Relaxed structures: TiF2Cl2

Biaxial strain was applied to TiF2Cl2 in the (010) plane. Positive strain is tensile. Indices refer to the conventional cell of the ordered crystal (Cmmm). The atoms and the rest of the lattice relaxed, so that the only stress is the imposed one.

TiF2Cl2 (Cmmm), unstable to distortion according to a learned potential, relaxed in r2SCAN+D3(BJ) (VASP):
{"group": "Cmmm", "cell": {"a": 3.885, "b": 14.892, "c": 3.882}, "sites": [["Cl", "4j", 0, 0.3505, 0.5], ["F", "2b", 0, 0.5, 0], ["F", "2d", 0, 0, 0.5], ["Ti", "2c", 0, 0.5, 0.5]]}

TiF2Cl2 (Cmmm), unstable to distortion according to a learned potential, relaxed in rev-vdW-DF2 (VASP):
{"group": "Cmmm", "cell": {"a": 3.902, "b": 14.95, "c": 3.897}, "sites": [["Cl", "4j", 0, 0.3504, 0.5], ["F", "2b", 0, 0.5, 0], ["F", "2d", 0, 0, 0.5], ["Ti", "2c", 0, 0.5, 0.5]]}

TiF2Cl2 (Cmmm), -1% biaxial strain in the (010) plane, relaxed in r2SCAN+D3(BJ) (VASP):
{"group": "Cmmm", "cell": {"a": 3.846, "b": 14.925, "c": 3.843}, "sites": [["Cl", "4j", 0, 0.3506, 0.5], ["F", "2b", 0, 0.5, 0], ["F", "2d", 0, 0, 0.5], ["Ti", "2c", 0, 0.5, 0.5]]}

TiF2Cl2 (Cmmm), -1% biaxial strain in the (010) plane, relaxed in rev-vdW-DF2 (VASP):
{"group": "Cmmm", "cell": {"a": 3.863, "b": 14.985, "c": 3.858}, "sites": [["Cl", "4j", 0, 0.3506, 0.5], ["F", "2b", 0, 0.5, 0], ["F", "2d", 0, 0, 0.5], ["Ti", "2c", 0, 0.5, 0.5]]}

TiF2Cl2 (Cmmm), -0.5% biaxial strain in the (010) plane, relaxed in r2SCAN+D3(BJ) (VASP):
{"group": "Cmmm", "cell": {"a": 3.866, "b": 14.909, "c": 3.862}, "sites": [["Cl", "4j", 0, 0.3506, 0.5], ["F", "2b", 0, 0.5, 0], ["F", "2d", 0, 0, 0.5], ["Ti", "2c", 0, 0.5, 0.5]]}

TiF2Cl2 (Cmmm), -0.5% biaxial strain in the (010) plane, relaxed in rev-vdW-DF2 (VASP):
{"group": "Cmmm", "cell": {"a": 3.883, "b": 14.968, "c": 3.878}, "sites": [["Cl", "4j", 0, 0.3505, 0.5], ["F", "2b", 0, 0.5, 0], ["F", "2d", 0, 0, 0.5], ["Ti", "2c", 0, 0.5, 0.5]]}

TiF2Cl2 (Cmmm), +0.5% biaxial strain in the (010) plane, relaxed in r2SCAN+D3(BJ) (VASP):
{"group": "Cmmm", "cell": {"a": 3.905, "b": 14.877, "c": 3.901}, "sites": [["Cl", "4j", 0, 0.3505, 0.5], ["F", "2b", 0, 0.5, 0], ["F", "2d", 0, 0, 0.5], ["Ti", "2c", 0, 0.5, 0.5]]}

TiF2Cl2 (Cmmm), +0.5% biaxial strain in the (010) plane, relaxed in rev-vdW-DF2 (VASP):
{"group": "Cmmm", "cell": {"a": 3.922, "b": 14.932, "c": 3.917}, "sites": [["Cl", "4j", 0, 0.3503, 0.5], ["F", "2b", 0, 0.5, 0], ["F", "2d", 0, 0, 0.5], ["Ti", "2c", 0, 0.5, 0.5]]}

TiF2Cl2 (Cmmm), +1% biaxial strain in the (010) plane, relaxed in r2SCAN+D3(BJ) (VASP):
{"group": "Cmmm", "cell": {"a": 3.924, "b": 14.861, "c": 3.92}, "sites": [["Cl", "4j", 0, 0.3504, 0.5], ["F", "2b", 0, 0.5, 0], ["F", "2d", 0, 0, 0.5], ["Ti", "2c", 0, 0.5, 0.5]]}

TiF2Cl2 (Cmmm), +1% biaxial strain in the (010) plane, relaxed in rev-vdW-DF2 (VASP):
{"group": "Cmmm", "cell": {"a": 3.942, "b": 14.915, "c": 3.936}, "sites": [["Cl", "4j", 0, 0.3503, 0.5], ["F", "2b", 0, 0.5, 0], ["F", "2d", 0, 0, 0.5], ["Ti", "2c", 0, 0.5, 0.5]]}

TiF2Cl2 (Cmmm), +1% biaxial strain in the (010) plane, other dimensions held, relaxed in r2SCAN+D3(BJ) (VASP):
{"group": "Cmmm", "cell": {"a": 3.924, "b": 14.895, "c": 3.92}, "sites": [["Cl", "4j", 0, 0.3507, 0.5], ["F", "2b", 0, 0.5, 0], ["F", "2d", 0, 0, 0.5], ["Ti", "2c", 0, 0.5, 0.5]]}

TiF2Cl2 (Cmmm), +1% biaxial strain in the (010) plane, other dimensions held, relaxed in rev-vdW-DF2 (VASP):
{"group": "Cmmm", "cell": {"a": 3.942, "b": 14.95, "c": 3.936}, "sites": [["Cl", "4j", 0, 0.3506, 0.5], ["F", "2b", 0, 0.5, 0], ["F", "2d", 0, 0, 0.5], ["Ti", "2c", 0, 0.5, 0.5]]}
